Relaxed structures from a DFT study of Al at the Σ13 (510)[001] symmetric tilt grain boundary in fcc Cu

They can include metastable forms and reference structures, such as a clean host or a free molecule. Learned potentials proposed many of the starting structures, and made any amorphous part.

A bicrystal and its third vector (AlCu203), relaxed in r2SCAN:
204
Lattice="10.727 0 0 0 9.1162 0 0 0 24.3523" pbc="T T T"
Cu 2.687 0.599 0.001
Cu 6.262 0.6 0.001
Cu 9.838 0.6 0.001
Cu 0.901 4.284 0.001
Cu 4.473 4.283 0.002
Cu 8.05 4.282 0
Cu 2.687 6.125 0.001
Cu 6.261 6.123 0.001
Cu 9.839 6.123 0.001
Cu 0.899 7.959 0.001
Cu 4.475 7.96 0.001
Cu 8.05 7.96 0.001
Cu 2.686 2.711 1.158
Cu 6.26 2.712 1.158
Cu 9.84 2.712 1.158
Cu 0.899 0.91 1.522
Cu 4.474 0.91 1.522
Cu 8.05 0.912 1.521
Cu 2.687 8.118 1.774
Cu 6.262 8.118 1.774
Cu 9.838 8.118 1.774
Cu 0.899 6.393 1.906
Cu 4.474 6.393 1.906
Cu 8.05 6.392 1.904
Cu 2.687 4.804 2.249
Cu 6.261 4.804 2.251
Cu 9.84 4.804 2.252
Cu 0.9 3.073 2.755
Cu 4.473 3.073 2.754
Cu 8.05 3.073 2.752
Cu 2.687 1.21 3.162
Cu 6.262 1.211 3.161
Cu 9.838 1.211 3.161
Cu 0.9 8.513 3.495
Cu 4.474 8.513 3.495
Cu 8.05 8.513 3.494
Cu 2.687 6.783 3.817
Cu 6.261 6.784 3.816
Cu 9.839 6.784 3.816
Cu 0.9 5.113 4.12
Cu 4.473 5.113 4.12
Cu 8.05 5.114 4.119
Cu 2.687 3.378 4.463
Cu 6.262 3.378 4.46
Cu 9.839 3.378 4.46
Cu 0.899 1.585 4.841
Cu 4.474 1.585 4.841
Cu 8.05 1.585 4.84
Cu 2.687 8.912 5.225
Cu 6.262 8.913 5.223
Cu 9.839 8.913 5.223
Cu 0.9 7.159 5.604
Cu 4.474 7.159 5.604
Cu 8.05 7.159 5.6
Cu 2.687 5.421 5.937
Cu 6.261 5.42 5.934
Cu 9.84 5.42 5.934
Cu 0.899 3.692 6.238
Cu 4.475 3.692 6.238
Cu 8.05 3.691 6.234
Cu 2.687 1.953 6.571
Cu 6.262 1.954 6.569
Cu 9.839 1.954 6.569
Cu 0.9 0.2 6.949
Cu 4.474 0.2 6.949
Cu 8.05 0.2 6.944
Cu 2.687 7.527 7.334
Cu 6.263 7.528 7.328
Cu 9.838 7.528 7.328
Cu 0.899 5.734 7.713
Cu 4.475 5.734 7.713
Cu 8.05 5.732 7.702
Cu 2.687 3.999 8.051
Cu 6.264 3.998 8.053
Cu 9.837 3.998 8.053
Cu 0.899 2.328 8.359
Cu 4.475 2.329 8.359
Cu 8.05 2.327 8.356
Cu 2.687 0.599 8.68
Cu 6.264 0.596 8.674
Cu 9.837 0.596 8.674
Cu 0.898 7.902 9.01
Cu 4.476 7.902 9.01
Cu 8.05 7.9 9.006
Cu 2.687 6.039 9.424
Cu 6.27 6.042 9.411
Cu 9.831 6.042 9.411
Cu 0.889 4.307 9.924
Cu 4.485 4.307 9.924
Cu 8.05 4.308 9.924
Cu 2.687 2.719 10.274
Cu 6.269 2.711 10.266
Cu 9.832 2.711 10.266
Cu 0.895 0.99 10.398
Cu 4.479 0.99 10.398
Cu 8.051 0.985 10.397
Cu 2.687 8.206 10.655
Cu 6.267 8.202 10.65
Cu 9.834 8.202 10.65
Cu 0.883 6.407 11.015
Cu 4.491 6.408 11.015
Cu 8.05 6.402 11.017
Cu 2.687 1.148 12.177
Cu 6.272 1.149 12.177
Cu 9.829 1.149 12.177
Cu 0.88 2.969 12.177
Cu 4.494 2.969 12.177
Cu 8.051 2.983 12.177
Al 2.687 4.832 12.178
Cu 6.28 4.828 12.178
Cu 9.821 4.828 12.177
Cu 0.893 8.519 12.177
Cu 4.481 8.519 12.177
Cu 8.051 8.51 12.177
Cu 0.883 6.408 13.34
Cu 4.491 6.408 13.34
Cu 8.051 6.402 13.337
Cu 2.687 8.206 13.699
Cu 6.267 8.202 13.704
Cu 9.834 8.202 13.704
Cu 0.895 0.99 13.957
Cu 4.479 0.99 13.957
Cu 8.051 0.985 13.958
Cu 2.687 2.719 14.08
Cu 6.269 2.711 14.089
Cu 9.832 2.711 14.089
Cu 0.889 4.307 14.431
Cu 4.486 4.307 14.431
Cu 8.051 4.308 14.43
Cu 2.687 6.039 14.93
Cu 6.27 6.042 14.943
Cu 9.831 6.042 14.944
Cu 0.898 7.902 15.344
Cu 4.476 7.902 15.344
Cu 8.05 7.9 15.349
Cu 2.687 0.599 15.674
Cu 6.264 0.596 15.681
Cu 9.837 0.596 15.681
Cu 0.899 2.329 15.995
Cu 4.475 2.329 15.995
Cu 8.05 2.327 15.998
Cu 2.687 3.999 16.303
Cu 6.264 3.998 16.302
Cu 9.837 3.998 16.302
Cu 0.899 5.734 16.641
Cu 4.475 5.734 16.641
Cu 8.05 5.732 16.652
Cu 2.687 7.527 17.02
Cu 6.263 7.528 17.027
Cu 9.838 7.528 17.027
Cu 0.9 0.2 17.406
Cu 4.474 0.2 17.406
Cu 8.05 0.2 17.41
Cu 2.687 1.953 17.783
Cu 6.262 1.954 17.785
Cu 9.839 1.954 17.785
Cu 0.899 3.692 18.116
Cu 4.475 3.692 18.116
Cu 8.05 3.69 18.12
Cu 2.687 5.421 18.418
Cu 6.261 5.42 18.421
Cu 9.84 5.42 18.421
Cu 0.9 7.159 18.75
Cu 4.474 7.159 18.75
Cu 8.05 7.159 18.754
Cu 2.687 8.912 19.129
Cu 6.262 8.913 19.131
Cu 9.839 8.913 19.131
Cu 0.899 1.585 19.513
Cu 4.474 1.585 19.513
Cu 8.05 1.585 19.515
Cu 2.687 3.378 19.891
Cu 6.262 3.378 19.894
Cu 9.839 3.378 19.894
Cu 0.9 5.113 20.234
Cu 4.473 5.113 20.234
Cu 8.05 5.114 20.236
Cu 2.687 6.783 20.538
Cu 6.262 6.784 20.539
Cu 9.839 6.784 20.539
Cu 0.9 8.513 20.859
Cu 4.474 8.513 20.859
Cu 8.05 8.513 20.86
Cu 2.687 1.21 21.192
Cu 6.262 1.211 21.193
Cu 9.838 1.21 21.193
Cu 0.9 3.073 21.6
Cu 4.473 3.073 21.6
Cu 8.05 3.073 21.602
Cu 2.687 4.804 22.106
Cu 6.261 4.804 22.103
Cu 9.84 4.804 22.103
Cu 0.899 6.393 22.449
Cu 4.474 6.393 22.449
Cu 8.05 6.392 22.45
Cu 2.687 8.118 22.58
Cu 6.262 8.118 22.58
Cu 9.838 8.118 22.58
Cu 0.899 0.91 22.832
Cu 4.474 0.91 22.832
Cu 8.05 0.912 22.834
Cu 2.687 2.711 23.196
Cu 6.26 2.712 23.196
Cu 9.841 2.712 23.196

A bicrystal and its third vector (AlCu67), relaxed in r2SCAN:
68
Lattice="3.5757 0 0 0 9.1162 -0.0002 0 -0.0005 24.3745" pbc="T T T"
Cu 2.685 0.603 0.001
Cu 0.897 4.286 0.007
Cu 2.685 6.126 0
Cu 0.897 7.962 0.001
Cu 2.685 2.714 1.158
Cu 0.897 0.913 1.521
Cu 2.685 8.122 1.774
Cu 0.897 6.397 1.906
Cu 2.685 4.807 2.25
Cu 0.897 3.077 2.752
Cu 2.685 1.213 3.161
Cu 0.897 8.515 3.495
Cu 2.685 6.787 3.816
Cu 0.897 5.117 4.121
Cu 2.685 3.381 4.459
Cu 0.897 1.588 4.839
Cu 2.685 8.917 5.223
Cu 0.897 7.162 5.604
Cu 2.685 5.423 5.935
Cu 0.897 3.694 6.235
Cu 2.685 1.958 6.57
Cu 0.897 0.205 6.945
Cu 2.685 7.531 7.328
Cu 0.897 5.735 7.71
Cu 2.685 4 8.049
Cu 0.897 2.332 8.363
Cu 2.685 0.599 8.672
Cu 0.897 7.905 9.003
Cu 2.685 6.047 9.413
Cu 0.897 4.31 9.93
Cu 2.685 2.71 10.276
Cu 0.897 0.982 10.395
Cu 2.685 8.215 10.651
Cu 0.897 6.422 11.018
Cu 2.685 1.14 12.188
Cu 0.898 2.938 12.189
Al 2.686 4.83 12.185
Cu 0.897 8.525 12.188
Cu 0.898 6.421 13.357
Cu 2.685 8.214 13.726
Cu 0.897 0.981 13.981
Cu 2.685 2.709 14.101
Cu 0.897 4.31 14.448
Cu 2.685 6.047 14.964
Cu 0.897 7.904 15.373
Cu 2.685 0.599 15.704
Cu 0.897 2.332 16.014
Cu 2.685 4 16.327
Cu 0.897 5.735 16.667
Cu 2.685 7.531 17.049
Cu 0.897 0.204 17.431
Cu 2.685 1.957 17.806
Cu 0.897 3.694 18.141
Cu 2.685 5.423 18.442
Cu 0.897 7.162 18.772
Cu 2.685 8.916 19.154
Cu 0.897 1.588 19.537
Cu 2.685 3.381 19.918
Cu 0.897 5.117 20.256
Cu 2.685 6.786 20.56
Cu 0.897 8.515 20.881
Cu 2.685 1.213 21.216
Cu 0.897 3.076 21.625
Cu 2.685 4.807 22.126
Cu 0.897 6.396 22.47
Cu 2.685 8.121 22.602
Cu 0.897 0.913 22.855
Cu 2.685 2.715 23.22
